Relaxed structures from a DFT study of atomic Cl adsorbed on α-cristobalite SiO2(101) with 4.9 single silanols per nm²

They can include metastable forms and reference structures, such as a clean host or a free molecule. Learned potentials proposed many of the starting structures, and made any amorphous part.

A slab (ClH16O64Si32, net moment 1 μB), relaxed in r2SCAN+rVV10 with the first 40 atoms held:
113
Lattice="12.8567 0 0 -2.0524 12.6918 0 0 0 25" pbc="T T F"
H 7.08 2.814 5
H 3.353 5.987 5
H -0.375 9.16 5
H 8.755 12.333 5
H 1.73 0.184 5.474
H 10.859 3.357 5.474
H 7.132 6.53 5.474
H 3.405 9.703 5.474
O 5.86 1.102 6.332
O 2.133 4.275 6.332
O 11.262 7.448 6.332
O 7.535 10.621 6.332
Si 6.589 2.542 6.355
Si 2.862 5.715 6.355
Si -0.866 8.888 6.355
Si 8.264 12.061 6.355
Si 2.254 0.294 6.843
O 9.267 0.518 6.773
Si 11.383 3.467 6.843
O 5.539 3.691 6.773
Si 7.656 6.64 6.843
O 1.812 6.864 6.773
Si 3.929 9.813 6.843
O 10.941 10.037 6.773
O 0 2.816 6.898
O 9.129 5.989 6.898
O 5.402 9.162 6.898
O 1.675 12.335 6.898
Si 5.232 0.017 7.345
O 2.383 1.84 7.29
Si 1.505 3.19 7.345
O 11.512 5.013 7.29
Si 10.634 6.363 7.345
O 7.785 8.186 7.29
Si 6.907 9.536 7.345
O 4.058 11.358 7.29
O 7.806 2.577 7.414
O 4.078 5.75 7.414
O 0.351 8.923 7.414
O 9.48 12.096 7.414
Si 9.108 1.72 7.849
Si 10.773 11.235 7.849
O 10.408 2.676 7.864
Si 5.379 4.894 7.853
O 6.681 5.849 7.862
Si 1.649 8.065 7.855
O 2.953 9.02 7.864
O -0.774 12.185 7.866
O 5.244 0.612 8.849
O 1.538 3.818 8.831
O 10.668 7.014 8.818
O 6.936 10.186 8.82
O 10.506 10.652 9.328
O 8.931 1.148 9.351
O 5.203 4.337 9.36
O 1.456 7.498 9.355
O 0.133 2.115 10.245
O 9.239 5.32 10.211
O 5.491 8.501 10.214
Si 4.602 0.381 10.312
Si 0.889 3.547 10.28
Si 10.009 6.744 10.258
Si 6.284 9.91 10.261
O 1.758 11.666 10.344
O -0.147 4.738 10.623
O 8.972 7.928 10.609
O 5.261 11.112 10.622
O 3.625 1.615 10.659
Si 11.048 10.809 10.844
Si 9.441 1.362 10.874
Si 5.697 4.546 10.89
Si 1.937 7.685 10.892
O -0.346 10.142 10.934
O 10.902 0.733 11.11
O 7.169 3.932 11.121
O 3.419 7.083 11.1
O -1.648 12.365 11.246
O 9.55 2.922 11.263
O 5.807 6.11 11.287
O 2.042 9.241 11.312
O 5.783 0.381 11.43
Si 12.459 1.067 11.371
O 2.048 3.575 11.408
Si 8.718 4.301 11.364
O 11.175 6.757 11.378
Si 4.955 7.479 11.361
O 7.441 9.925 11.385
Si 1.137 10.582 11.388
Si 5.089 12.266 11.736
O 8.382 0.588 11.824
Si 3.39 2.758 11.788
O 4.655 3.763 11.843
Si -0.374 5.882 11.75
O 0.909 6.862 11.833
Si 8.75 9.05 11.758
O 10.028 10.036 11.835
O -0.18 1.732 12.84
O 8.941 5.002 12.818
O 5.131 8.216 12.808
O 1.034 11.18 12.88
H 0.7 1.632 13.225
O 3.078 2.101 13.239
H 9.841 4.949 13.171
O -0.749 5.189 13.175
H 6.019 8.187 13.19
O 8.388 8.336 13.173
H 4.754 10.581 13.231
O 4.984 11.523 13.212
H 8.732 7.449 13.327
H -0.322 4.355 13.395
H 1.796 11.463 13.401
H 3.747 1.533 13.639
Cl 3.32 12.491 14.687

A slab (ClH16O64Si32, net moment 1 μB), relaxed in r2SCAN+rVV10 with the first 40 atoms held:
113
Lattice="12.8567 0 0 -2.0524 12.6918 0 0 0 25" pbc="T T F"
H 7.08 2.814 5
H 3.353 5.987 5
H -0.375 9.16 5
H 8.755 12.333 5
H 1.73 0.184 5.474
H 10.859 3.357 5.474
H 7.132 6.53 5.474
H 3.405 9.703 5.474
O 5.86 1.102 6.332
O 2.133 4.275 6.332
O 11.262 7.448 6.332
O 7.535 10.621 6.332
Si 6.589 2.542 6.355
Si 2.862 5.715 6.355
Si -0.866 8.888 6.355
Si 8.264 12.061 6.355
Si 2.254 0.294 6.843
O 9.267 0.518 6.773
Si 11.383 3.467 6.843
O 5.539 3.691 6.773
Si 7.656 6.64 6.843
O 1.812 6.864 6.773
Si 3.929 9.813 6.843
O 10.941 10.037 6.773
O 0 2.816 6.898
O 9.129 5.989 6.898
O 5.402 9.162 6.898
O 1.675 12.335 6.898
Si 5.232 0.017 7.345
O 2.383 1.84 7.29
Si 1.505 3.19 7.345
O 11.512 5.013 7.29
Si 10.634 6.363 7.345
O 7.785 8.186 7.29
Si 6.907 9.536 7.345
O 4.058 11.358 7.29
O 7.806 2.577 7.414
O 4.078 5.75 7.414
O 0.351 8.923 7.414
O 9.48 12.096 7.414
Si 1.644 8.062 7.849
Si 10.783 11.239 7.849
Si 9.107 1.721 7.853
O 10.409 2.676 7.863
Si 5.376 4.892 7.855
O 6.68 5.847 7.863
O 2.953 9.012 7.866
O -0.774 12.195 7.864
O 5.264 0.644 8.831
O 1.541 3.84 8.818
O 10.662 7.013 8.82
O 6.919 10.133 8.848
O 1.378 7.479 9.328
O 8.931 1.162 9.359
O 5.185 4.323 9.355
O 10.604 10.668 9.351
O 0.11 2.146 10.21
O 9.217 5.329 10.214
O 1.806 11.635 10.25
Si 4.616 0.374 10.281
Si 0.88 3.569 10.258
Si 10.011 6.738 10.262
O 5.483 8.495 10.339
Si 6.275 9.902 10.31
O 3.582 1.567 10.626
O -0.156 4.754 10.607
O 8.988 7.94 10.624
O 5.298 11.136 10.658
Si 1.92 7.635 10.844
Si 9.425 1.373 10.889
Si 5.666 4.513 10.892
O 3.382 6.969 10.937
Si -1.741 10.88 10.873
O 10.897 0.758 11.121
O 7.148 3.909 11.104
O -0.28 10.249 11.107
O 2.08 9.191 11.246
O 9.536 2.937 11.283
O 5.773 6.07 11.306
O -1.63 12.44 11.263
O 5.775 0.402 11.41
Si 12.446 1.126 11.363
O 2.043 3.581 11.381
Si 8.684 4.306 11.361
O 11.168 6.752 11.386
Si 4.867 7.411 11.385
O 7.455 9.9 11.428
Si 1.275 10.583 11.372
Si 8.815 9.095 11.737
O 8.383 0.591 11.842
Si 3.355 2.711 11.752
O 4.636 3.694 11.833
Si -0.38 5.875 11.756
O 0.899 6.861 11.834
O 10.056 10.107 11.824
Si 5.066 12.278 11.788
O -0.187 1.828 12.817
O 8.864 5.04 12.809
O 1.491 11.242 12.845
O 4.768 8.008 12.876
H 0.714 1.777 13.169
O 2.984 2.019 13.179
H 9.755 5.022 13.182
O -0.742 5.158 13.169
H 8.468 7.419 13.238
O 8.709 8.357 13.216
H 2.365 11.127 13.237
O 4.758 11.622 13.24
H -0.398 4.271 13.32
H 3.417 1.189 13.402
H 5.53 8.304 13.393
H 5.438 11.071 13.647
Cl 7.043 9.332 14.689

A slab (ClH16O64Si32, net moment 1 μB), relaxed in r2SCAN+rVV10 with the first 40 atoms held:
113
Lattice="12.8567 0 0 -2.0524 12.6918 0 0 0 25" pbc="T T F"
H 7.08 2.814 5
H 3.353 5.987 5
H -0.375 9.16 5
H 8.755 12.333 5
H 1.73 0.184 5.474
H 10.859 3.357 5.474
H 7.132 6.53 5.474
H 3.405 9.703 5.474
O 5.86 1.102 6.332
O 2.133 4.275 6.332
O 11.262 7.448 6.332
O 7.535 10.621 6.332
Si 6.589 2.542 6.355
Si 2.862 5.715 6.355
Si -0.866 8.888 6.355
Si 8.264 12.061 6.355
Si 2.254 0.294 6.843
O 9.267 0.518 6.773
Si 11.383 3.467 6.843
O 5.539 3.691 6.773
Si 7.656 6.64 6.843
O 1.812 6.864 6.773
Si 3.929 9.813 6.843
O 10.941 10.037 6.773
O 0 2.816 6.898
O 9.129 5.989 6.898
O 5.402 9.162 6.898
O 1.675 12.335 6.898
Si 5.232 0.017 7.345
O 2.383 1.84 7.29
Si 1.505 3.19 7.345
O 11.512 5.013 7.29
Si 10.634 6.363 7.345
O 7.785 8.186 7.29
Si 6.907 9.536 7.345
O 4.058 11.358 7.29
O 7.806 2.577 7.414
O 4.078 5.75 7.414
O 0.351 8.923 7.414
O 9.48 12.096 7.414
Si 9.107 1.719 7.852
O 10.407 2.676 7.863
Si 5.378 4.892 7.851
O 6.679 5.849 7.864
Si 1.65 8.064 7.853
O 2.953 9.02 7.864
Si 10.779 11.238 7.853
O -0.775 12.192 7.863
O 5.248 0.651 8.826
O 1.524 3.833 8.824
O 10.655 7.008 8.822
O 6.913 10.186 8.823
O 8.924 1.143 9.349
O 1.464 7.479 9.348
O 10.575 10.663 9.349
O 5.194 4.317 9.351
O 0.075 2.175 10.249
O 9.183 5.359 10.236
O 5.453 8.54 10.236
Si 4.579 0.431 10.274
Si 0.853 3.595 10.267
Si 9.976 6.771 10.26
Si 6.245 9.958 10.269
O 1.719 11.72 10.275
O 3.575 1.657 10.589
O -0.165 4.805 10.597
O 8.963 7.984 10.588
O 5.234 11.161 10.629
Si 9.399 1.368 10.882
Si 5.666 4.53 10.886
Si 1.924 7.706 10.885
Si 11.058 10.87 10.882
O 10.867 0.756 11.139
O 7.136 3.927 11.147
O 3.399 7.096 11.141
O -0.33 10.251 11.109
O 9.52 2.938 11.239
O 5.785 6.105 11.243
O 2.052 9.276 11.228
Si 4.945 7.472 11.342
O -1.673 12.436 11.256
O 5.744 0.465 11.394
Si 12.415 1.127 11.382
O 2.012 3.626 11.396
Si 8.684 4.31 11.374
O 11.133 6.788 11.391
O 7.41 9.962 11.39
Si 1.21 10.643 11.383
Si 3.337 2.766 11.747
Si -0.399 5.928 11.744
Si 8.73 9.099 11.741
O 8.34 0.601 11.83
O 4.606 3.767 11.839
O 0.87 6.926 11.83
O 10.004 10.09 11.835
Si 5.012 12.3 11.769
O -0.211 1.8 12.847
O 8.918 4.986 12.838
O 5.208 8.167 12.811
O 1.415 11.287 12.861
H 0.691 1.749 13.191
O 2.988 2.041 13.161
H 9.822 4.937 13.179
O -0.755 5.212 13.162
H 6.074 8.06 13.23
O 8.365 8.37 13.153
O 4.681 11.638 13.209
H 2.216 11.022 13.331
H 3.438 1.216 13.371
H -0.328 4.373 13.365
H 8.801 7.534 13.352
H 5.093 10.812 13.472
Cl 3.401 8.657 14.434
